Relaxed surfaces of Bi7Mg8 (P-3m1)

Miller indices refer to the conventional cell with roughly a = 4.7 Å, c = 22.6 Å. A slab's termination, or an adsorbate's site, needn't be the most stable one. Unless it was free, the lattice is the bulk crystal's, which may come from another functional.

A (0001) slab (14 Bi and 16 Mg atoms), relaxed in r2SCAN+rVV10:
30
Lattice="4.7151 0 0 0 8.1668 0 0 0 36.9394" pbc="T T F"
Bi 0 0.018 8.278
Bi 2.358 6.171 8.926
Bi 0 3.009 9.037
Mg 2.358 1.436 10.051
Mg 0 5.553 10.465
Mg 0 2.729 12.028
Mg 2.358 6.763 12.101
Bi 2.358 1.318 13.067
Bi 0 5.445 13.319
Mg 0 0.039 14.777
Mg 2.358 4.035 14.827
Bi 0 2.714 16.436
Bi 2.358 6.812 16.448
Mg 2.358 1.341 17.514
Mg 0 5.463 17.508
Mg 0 2.742 19.425
Mg 2.358 6.787 19.431
Bi 2.358 1.37 20.504
Bi 0 5.438 20.491
Mg 0 0.048 22.112
Mg 2.358 4.045 22.162
Bi 2.358 6.805 23.62
Bi 0 2.766 23.872
Mg 0 5.487 24.839
Mg 2.358 1.354 24.911
Mg 2.358 6.697 26.475
Mg 0 2.647 26.888
Bi 2.358 1.074 27.903
Bi 0 6.08 28.014
Bi 2.358 4.065 28.662

A (0001) slab (14 Bi and 16 Mg atoms), relaxed in r2SCAN+rVV10 with the first 18 atoms held:
30
Lattice="4.7151 0 0 0 8.1668 0 0 0 35.1252" pbc="T T F"
Mg 0 2.722 12.131
Mg 2.358 6.806 12.131
Bi 2.358 1.361 13.169
Bi 0 5.445 13.169
Mg 0 0 14.85
Mg 2.358 4.083 14.85
Bi 0 2.722 16.433
Bi 2.358 6.806 16.433
Mg 2.358 1.361 17.512
Mg 0 5.445 17.512
Mg 0 2.722 19.428
Mg 2.358 6.806 19.428
Bi 2.358 1.361 20.506
Bi 0 5.445 20.506
Mg 0 0 22.09
Mg 2.358 4.083 22.09
Bi 0 2.722 23.771
Bi 2.358 6.806 23.771
Bi 4.667 6.634 7.527
Bi 2.387 4.303 8.247
Bi 4.71 2.039 8.776
Bi 2.318 7.675 9.25
Mg 0.043 5.145 10.105
Mg 2.356 2.292 10.405
Mg 2.358 1.362 24.956
Mg 0 5.444 24.958
Mg 0.003 2.728 26.794
Mg 2.36 6.809 26.796
Bi 2.361 1.366 27.908
Bi 0.003 5.45 27.912

A (01-13) slab (21 Bi and 24 Mg atoms), relaxed in r2SCAN+rVV10 with the first 15 atoms held:
45
Lattice="4.7151 0 0 -2.3576 25.6006 0 0 0 23.931" pbc="T T F"
Mg 0 6.909 10.816
Mg 2.358 15.27 10.91
Mg 0 23.635 11.001
Bi 2.358 8.471 11.514
Bi 0 16.868 11.589
Bi 2.358 25.31 11.638
Mg 0 10.599 11.905
Bi 2.358 1.954 11.966
Mg 2.358 18.91 12.026
Bi 0 4.198 12.293
Bi 2.358 12.64 12.342
Bi 0 21.037 12.417
Mg 2.358 5.874 12.93
Mg 0 14.239 13.021
Mg 2.358 22.6 13.115
Mg 2.358 5.045 7.59
Mg 0 13.442 7.67
Mg 2.358 21.8 7.675
Bi 0 6.639 7.852
Bi 2.358 15.035 7.979
Bi 0 0.179 8.108
Bi 0 23.364 8.071
Bi 2.358 2.211 8.555
Mg 2.358 8.724 8.615
Bi 0 10.721 8.652
Mg 0 17.104 8.688
Bi 2.358 19.101 8.732
Mg 0 3.887 9.411
Mg 2.358 12.261 9.469
Mg 0 20.641 9.538
Mg 2.358 8.867 14.393
Mg 0 0.021 14.52
Mg 0 17.248 14.462
Bi 0 10.407 15.199
Mg 2.358 12.404 15.243
Bi 2.358 18.788 15.279
Mg 0 20.784 15.316
Bi 2.358 1.697 15.376
Bi 0 3.729 15.823
Bi 2.358 6.144 15.86
Bi 0 14.474 15.952
Bi 2.358 22.869 16.079
Mg 0 7.709 16.256
Mg 2.358 16.067 16.261
Mg 0 24.464 16.342

A (01-12) slab (21 Bi and 24 Mg atoms), relaxed in r2SCAN+rVV10 with the first 16 atoms held:
45
Lattice="4.7151 0 0 0 23.917 0 0 0 26.7623" pbc="T T F"
Bi 2.358 1.394 11.462
Mg 0 20.24 11.856
Bi 2.358 7.906 11.993
Bi 0 3.564 12.122
Mg 2.358 14.718 12.414
Mg 0 9.95 12.698
Mg 2.358 5.125 13.003
Bi 0 16.196 13.325
Bi 2.358 11.904 13.437
Mg 0 22.975 13.759
Mg 2.358 18.15 14.064
Mg 0 13.382 14.348
Bi 2.358 0.619 14.64
Bi 0 20.194 14.769
Mg 2.358 7.86 14.906
Bi 0 2.789 15.3
Mg 2.358 4.946 7.934
Bi 0 22.676 8.025
Bi 0 6.603 8.085
Bi 2.358 1.995 8.283
Mg 0 13.366 8.96
Mg 2.358 8.462 9.139
Mg 0 3.382 9.19
Mg 2.358 21.21 9.165
Bi 0 10.528 9.51
Bi 2.358 14.907 9.489
Mg 2.358 11.916 10.524
Mg 0 16.848 10.492
Bi 2.358 18.838 10.856
Bi 0 23.19 10.906
Mg 0 6.388 10.989
Mg 2.358 21.676 15.828
Bi 2.358 4.997 16.001
Bi 0 9.257 15.98
Mg 0 16.169 16.219
Mg 2.358 11.274 16.277
Mg 0 6.49 16.706
Bi 2.358 17.561 17.236
Bi 0 13.173 17.281
Mg 2.358 0.709 17.601
Mg 0 19.615 17.651
Mg 2.358 14.721 17.778
Bi 0 2.074 18.467
Bi 2.358 21.421 18.725
Mg 0 23.086 18.828

A (10-11) slab (21 Bi and 24 Mg atoms), relaxed in r2SCAN+rVV10 with the first 15 atoms held:
45
Lattice="4.7151 0 0 2.3576 22.8473 0 0 0 26.1004" pbc="T T F"
Mg 4.715 3.849 11.248
Bi 4.715 19.846 11.387
Mg 2.358 13.891 11.688
Bi 4.715 8.082 12.017
Mg 2.358 1.716 12.244
Mg 4.715 11.028 12.552
Bi 2.358 4.627 12.772
Bi 2.358 21.388 13.05
Bi 4.715 15.301 13.328
Mg 2.358 8.9 13.549
Mg 4.715 18.212 13.857
Bi 2.358 11.846 14.084
Mg 4.715 6.037 14.412
Bi 2.358 0.082 14.714
Mg 2.358 16.079 14.853
Bi 2.358 21.136 6.947
Mg 4.715 1.255 7.689
Bi 2.358 7.988 7.845
Bi 4.715 4.229 8.311
Bi 4.715 22.31 8.653
Mg 2.358 10.708 8.925
Mg 4.715 14.699 8.905
Mg 2.358 2.727 9.086
Mg 4.715 8.674 9.175
Bi 2.358 16.302 9.29
Mg 2.358 19.501 9.451
Bi 4.715 12.088 9.862
Mg 2.358 6.698 10.493
Bi 4.715 0.875 10.797
Mg 4.715 17.013 10.985
Mg 2.358 2.915 15.116
Bi 2.358 19.053 15.304
Mg 4.715 13.23 15.608
Bi 2.358 7.84 16.238
Mg 4.715 0.428 16.649
Bi 4.715 3.626 16.81
Mg 2.358 11.254 16.926
Mg 4.715 17.201 17.014
Mg 2.358 5.229 17.195
Mg 4.715 9.22 17.176
Bi 4.715 20.465 17.447
Bi 2.358 15.699 17.789
Bi 4.715 11.94 18.256
Mg 2.358 18.673 18.412
Bi 2.358 21.639 19.153

A (0001) slab (21 Bi and 24 Mg atoms), relaxed in r2SCAN+rVV10 with the first 30 atoms held:
45
Lattice="8.1668 0 0 4.0834 7.0727 0 0 0 36.9394" pbc="T T F"
Mg 2.722 0 12.131
Mg 6.806 2.358 12.131
Mg 2.722 4.715 12.131
Bi 5.445 0 13.169
Bi 1.361 2.358 13.169
Bi 5.445 4.715 13.169
Mg 0 0 14.85
Mg 4.083 2.358 14.85
Mg 8.167 4.715 14.85
Bi 2.722 0 16.433
Bi 6.806 2.358 16.433
Bi 2.722 4.715 16.433
Mg 5.445 0 17.512
Mg 1.361 2.358 17.512
Mg 5.445 4.715 17.512
Mg 2.722 0 19.428
Mg 6.806 2.358 19.428
Mg 2.722 4.715 19.428
Bi 5.445 0 20.506
Bi 1.361 2.358 20.506
Bi 5.445 4.715 20.506
Mg 0 0 22.09
Mg 4.083 2.358 22.09
Mg 8.167 4.715 22.09
Bi 2.722 0 23.771
Bi 6.806 2.358 23.771
Bi 2.722 4.715 23.771
Mg 5.445 0 24.809
Mg 1.361 2.358 24.809
Mg 5.445 4.715 24.809
Bi 0 0 8.216
Bi 4.083 2.358 8.216
Bi 7.109 2.883 9.118
Bi 10.282 4.715 9.118
Bi 7.109 6.547 9.118
Mg 5.659 0.371 10.205
Mg 1.576 1.986 10.205
Mg 5.016 4.715 10.205
Mg 6.864 2.459 26.727
Mg 10.771 4.715 26.727
Mg 6.864 6.971 26.727
Bi 5.494 0.085 27.826
Bi 1.41 2.273 27.826
Bi 5.346 4.715 27.826
Bi 8.167 4.715 28.928
